Relaxed surfaces of V2OsB2 (Pmmn)

Miller indices refer to the conventional cell with roughly a = 3.0 Å, b = 3.0 Å, c = 22.3 Å. A slab's termination, or an adsorbate's site, needn't be the most stable one. Unless it was free, the lattice is the bulk crystal's, which may come from another functional.

A (111) slab with N added as an adsorbate (64 B, 1 N, 32 Os and 64 V atoms), relaxed in RPBE with the first 94 atoms held:
161
Lattice="8.5219 0 0 2.0849 22.753 0 0 0 23.1044" pbc="T T F"
B 3.405 18.954 6.042
B 7.666 18.954 6.042
V 5.576 18.257 6.18
V 9.836 18.257 6.18
B 3.402 14.495 6.437
B 7.662 14.495 6.437
Os 3.404 16.742 6.405
Os 7.665 16.742 6.405
V 5.571 15.197 6.463
V 9.832 15.197 6.463
B 0.239 0.336 6.732
B 4.5 0.336 6.732
B 4.483 20.134 6.796
B 8.744 20.134 6.796
V 4.487 22.469 6.841
V 8.748 22.469 6.841
V 2.354 20.8 6.955
V 6.615 20.8 6.955
B 1.27 6.044 7.244
B 5.531 6.044 7.244
B 1.303 1.534 7.443
B 5.564 1.534 7.443
V 3.422 5.359 7.402
V 7.683 5.359 7.402
B 4.486 13.452 7.36
B 8.747 13.452 7.36
V 3.427 2.196 7.603
V 7.688 2.196 7.603
Os 1.273 3.834 7.62
Os 5.534 3.834 7.62
V 2.351 12.859 7.661
V 6.612 12.859 7.661
B 2.352 7.25 7.942
B 6.613 7.25 7.942
Os 4.457 11.249 8.027
Os 8.718 11.249 8.027
V 4.471 7.881 8.137
V 8.732 7.881 8.137
B 5.503 19.264 8.129
B 9.764 19.264 8.129
Os 2.33 9.538 8.19
Os 6.591 9.538 8.19
V 3.385 18.564 8.236
V 7.646 18.564 8.236
Os 5.511 16.938 8.415
Os 9.772 16.938 8.415
V 3.395 15.291 8.535
V 7.656 15.291 8.535
B 5.509 14.595 8.558
B 9.77 14.595 8.558
B 2.335 0.614 8.834
B 6.596 0.614 8.834
V 2.29 22.694 8.897
V 6.551 22.694 8.897
B 2.29 20.345 9.118
B 6.551 20.345 9.118
V 4.42 21.017 9.055
V 8.681 21.017 9.055
V 1.247 5.657 9.429
V 5.508 5.657 9.429
B 3.378 6.341 9.365
B 7.639 6.341 9.365
Os 3.378 4.017 9.584
Os 7.639 4.017 9.584
V 1.247 2.395 9.736
V 5.508 2.395 9.736
B 2.29 13.736 9.739
B 6.551 13.736 9.739
B 3.378 1.702 9.801
B 7.639 1.702 9.801
V 4.42 13.061 9.803
V 8.681 13.061 9.803
Os 2.29 11.464 9.953
Os 6.551 11.464 9.953
Os 4.42 9.693 10.12
Os 8.681 9.693 10.12
B 4.42 7.422 10.333
B 8.681 7.422 10.333
V 2.29 8.097 10.27
V 6.551 8.097 10.27
V 5.463 18.762 10.337
V 9.724 18.762 10.337
B 3.332 19.456 10.271
B 7.593 19.456 10.271
Os 3.332 17.141 10.489
Os 7.593 17.141 10.489
V 5.463 15.5 10.643
V 9.724 15.5 10.643
B 3.332 14.817 10.708
B 7.593 14.817 10.708
V 2.29 0.14 11.018
V 6.551 0.14 11.018
B 0.159 0.813 10.955
B 4.42 0.813 10.955
V 2.233 21.197 11.156
V 6.493 21.229 11.187
B 4.366 20.53 11.28
B 8.641 20.522 11.279
B 1.197 6.52 11.531
B 5.459 6.519 11.531
V 3.327 5.865 11.598
V 7.59 5.862 11.596
Os 1.206 4.222 11.674
Os 5.454 4.219 11.678
V 3.33 2.595 11.848
V 7.578 2.625 11.842
B 1.217 1.915 11.926
B 5.465 1.89 11.948
V 2.228 13.28 11.908
V 6.487 13.287 11.908
B 4.377 13.977 11.891
B 8.636 13.972 11.892
Os 4.362 11.714 11.985
Os 8.616 11.712 11.984
Os 2.217 9.831 12.174
Os 6.478 9.832 12.173
V 4.353 8.277 12.384
V 8.615 8.278 12.385
Os 9.679 17.263 12.439
V 3.309 18.872 12.422
B 2.241 7.594 12.507
B 6.502 7.596 12.506
Os 5.432 17.309 12.46
V 7.509 18.948 12.467
B 9.635 19.501 12.549
B 5.396 19.634 12.631
V 3.267 15.684 12.79
V 7.537 15.693 12.792
V 4.356 0.36 13.132
B 5.396 15.081 13.09
B 9.658 15.065 13.094
V 0.074 0.503 13.19
B 2.231 1.066 13.223
B 6.471 1.078 13.238
V 4.217 21.409 13.291
V 8.649 21.401 13.272
B 6.465 20.84 13.356
B 2.223 20.365 13.511
Os 3.305 4.44 13.682
Os 7.556 4.459 13.684
V 1.135 6.082 13.732
V 5.403 6.078 13.733
V 5.386 2.935 13.889
V 1.145 2.955 13.877
B 3.263 6.753 13.904
B 7.523 6.763 13.905
B 3.29 2.229 14.023
B 7.539 2.287 14.02
Os 2.239 11.791 13.976
Os 6.498 11.792 13.973
V 4.326 13.313 13.979
V 8.583 13.308 13.98
B 2.225 14.007 14.008
B 6.485 14.013 14.005
Os 4.362 10.139 14.131
Os 8.627 10.141 14.131
N 2.15 21.627 14.124
V 2.194 8.647 14.43
V 6.453 8.652 14.428
B 4.354 7.97 14.59
B 8.614 7.976 14.592

A (111) slab (64 B, 32 Os and 64 V atoms), relaxed in RPBE with the first 98 atoms held:
160
Lattice="8.5219 0 0 2.0849 22.753 0 0 0 23.1044" pbc="T T F"
B 4.358 7.95 6.025
B 8.619 7.95 6.025
V 2.199 8.628 6.183
V 6.459 8.628 6.183
Os 4.37 10.123 6.468
Os 8.631 10.123 6.468
B 3.306 2.213 6.579
B 7.567 2.213 6.579
Os 2.245 11.789 6.618
Os 6.505 11.789 6.618
V 4.333 13.312 6.632
V 8.594 13.312 6.632
B 2.233 14.013 6.6
B 6.494 14.013 6.6
V 1.146 2.903 6.717
V 5.407 2.903 6.717
B 3.268 6.735 6.724
B 7.529 6.735 6.724
Os 3.307 4.423 6.93
Os 7.568 4.423 6.93
V 1.143 6.06 6.898
V 5.404 6.06 6.898
B 2.228 1.021 7.331
B 6.489 1.021 7.331
B 2.212 20.806 7.269
B 6.473 20.806 7.269
V 4.311 21.434 7.373
V 8.572 21.434 7.373
V 0.102 0.356 7.491
V 4.362 0.356 7.491
B 5.405 15.07 7.523
B 9.666 15.07 7.523
V 3.285 15.687 7.822
V 7.546 15.687 7.822
B 5.408 19.602 7.978
B 9.669 19.602 7.978
B 2.248 7.583 8.11
B 6.509 7.583 8.11
V 3.285 18.95 8.148
V 7.546 18.95 8.148
V 4.361 8.271 8.225
V 8.622 8.271 8.225
Os 5.436 17.302 8.152
Os 9.697 17.302 8.152
Os 2.227 9.824 8.426
Os 6.488 9.824 8.426
Os 4.373 11.697 8.618
Os 8.634 11.697 8.618
B 1.202 1.901 8.682
B 5.463 1.901 8.682
V 3.332 2.595 8.748
V 7.593 2.595 8.748
V 2.244 13.26 8.681
V 6.505 13.26 8.681
B 4.375 13.935 8.744
B 8.636 13.935 8.744
Os 1.202 4.217 8.9
Os 5.463 4.217 8.9
V 3.332 5.857 9.054
V 7.593 5.857 9.054
B 1.202 6.54 9.119
B 5.463 6.54 9.119
B 4.375 20.544 9.366
B 8.636 20.544 9.366
V 2.244 21.217 9.429
V 6.505 21.217 9.429
V 2.29 0.14 9.587
V 6.551 0.14 9.587
B 0.159 0.813 9.65
B 4.42 0.813 9.65
B 3.332 14.817 9.897
B 7.593 14.817 9.897
V 5.463 15.5 9.961
V 9.724 15.5 9.961
Os 3.332 17.141 10.115
Os 7.593 17.141 10.115
B 4.42 7.422 10.271
B 8.681 7.422 10.271
V 2.29 8.097 10.335
V 6.551 8.097 10.335
V 5.463 18.762 10.268
V 9.724 18.762 10.268
B 3.332 19.456 10.333
B 7.593 19.456 10.333
Os 4.42 9.693 10.485
Os 8.681 9.693 10.485
Os 2.29 11.464 10.651
Os 6.551 11.464 10.651
B 3.378 1.702 10.803
B 7.639 1.702 10.803
V 4.42 13.061 10.801
V 8.681 13.061 10.801
V 1.247 2.395 10.868
V 5.508 2.395 10.868
B 2.29 13.736 10.865
B 6.551 13.736 10.865
Os 3.378 4.017 11.021
Os 7.639 4.017 11.021
V 1.262 5.668 11.184
V 5.523 5.668 11.184
B 3.376 6.363 11.278
B 7.637 6.363 11.277
B 2.291 20.342 11.507
B 6.552 20.343 11.508
V 4.425 21.024 11.588
V 8.686 21.023 11.588
V 2.3 22.683 11.707
V 6.561 22.683 11.708
B 2.335 0.628 11.798
B 6.596 0.627 11.797
B 5.509 14.594 12.047
B 9.77 14.594 12.047
V 3.395 15.291 12.072
V 7.656 15.29 12.072
Os 5.511 16.936 12.19
Os 9.771 16.936 12.19
Os 2.332 9.541 12.414
Os 6.593 9.541 12.414
V 3.387 18.562 12.374
V 7.648 18.562 12.374
V 4.481 7.895 12.474
V 8.742 7.895 12.475
B 5.505 19.26 12.486
B 9.766 19.259 12.486
Os 4.46 11.25 12.573
Os 8.721 11.25 12.573
B 2.36 7.254 12.666
B 6.62 7.254 12.666
V 2.351 12.857 12.942
V 6.612 12.856 12.941
V 3.433 2.201 13.006
V 7.695 2.199 13.006
Os 1.278 3.838 12.986
Os 5.54 3.838 12.986
B 1.309 1.533 13.163
B 5.569 1.534 13.164
V 3.429 5.356 13.213
V 7.69 5.356 13.213
B 4.487 13.449 13.242
B 8.747 13.449 13.242
B 1.275 6.048 13.369
B 5.536 6.047 13.369
V 2.356 20.795 13.666
V 6.617 20.795 13.666
B 4.486 20.127 13.824
B 8.747 20.127 13.824
V 4.493 22.467 13.777
V 8.754 22.468 13.778
B 0.244 0.336 13.877
B 4.505 0.337 13.877
V 5.573 15.193 14.144
V 9.835 15.192 14.144
B 3.402 14.49 14.168
B 7.663 14.49 14.168
Os 3.406 16.736 14.205
Os 7.667 16.736 14.205
V 5.578 18.248 14.433
V 9.839 18.248 14.433
B 3.405 18.947 14.571
B 7.666 18.947 14.572
